Relaxed structures: Fm-3m LaS(100) on Fm-3m MgO(100)

1 cell of LaS(100) on 2 of MgO(100), with [01-1] along [001]; the film is strained by +0.9% and +0.9% in the plane and −0.2% along its normal. The learned potential PET-MAD placed the film on the substrate, for up to three pairs of terminations. DFT then relaxed up to 6 Å on each side of the interface, with the rest of the substrate held and the rest of the film rigid, and the same atoms of each slab alone.

The interface (4 La, 18 Mg, 18 O and 4 S atoms), relaxed in r2SCAN+rVV10:
44
Lattice="2.9591 2.9591 0 -2.9591 2.9591 0 0 0 43.2" pbc="T T F"
O 1.477 1.479 7.221
Mg -0.003 2.959 7.237
Mg 2.956 2.959 7.237
O 1.477 4.438 7.221
Mg 1.477 1.479 9.325
O -0.003 2.958 9.344
O 2.956 2.959 9.344
Mg 1.477 4.439 9.325
O 1.478 1.479 11.437
Mg -0.002 2.959 11.42
Mg 2.957 2.959 11.42
O 1.478 4.438 11.437
O 0 0 13.52
Mg -1.48 1.48 13.52
Mg 1.48 1.48 13.52
O 0 2.959 13.52
Mg 0 0 15.612
O -1.48 1.48 15.612
O 1.48 1.48 15.612
Mg 0 2.959 15.612
O 0 0 17.704
Mg -1.48 1.48 17.704
Mg 1.48 1.48 17.704
O 0 2.959 17.704
O 1.479 1.479 19.811
Mg -0.001 2.958 19.806
Mg 2.958 2.958 19.806
O 1.479 4.438 19.804
Mg 1.478 1.478 21.906
O -0.001 2.958 21.913
O 2.958 2.958 21.913
Mg 1.479 4.438 21.907
O 1.479 4.437 23.918
Mg -0.001 2.958 24.027
Mg 2.957 2.956 24.027
O 1.477 1.477 24.215
S 1.458 4.417 27.02
La -1.499 4.418 27.143
S -1.504 4.413 29.99
La 1.455 4.413 30.006
La -1.504 4.412 32.911
S 1.452 4.412 32.9
La 1.451 4.412 35.695
S 1.452 1.453 35.941

The strained slab of Fm-3m LaS(100) alone (4 La and 4 S atoms), relaxed in r2SCAN+rVV10:
8
Lattice="2.9591 2.9591 0 -2.9591 2.9591 0 0 0 22.4" pbc="T T F"
S 1.445 4.406 6.714
La 1.445 1.447 6.975
La 1.447 4.406 9.749
S 1.447 1.447 9.759
S 1.445 4.404 12.65
La -1.511 4.405 12.661
La 1.444 4.405 15.444
S 1.445 1.446 15.691
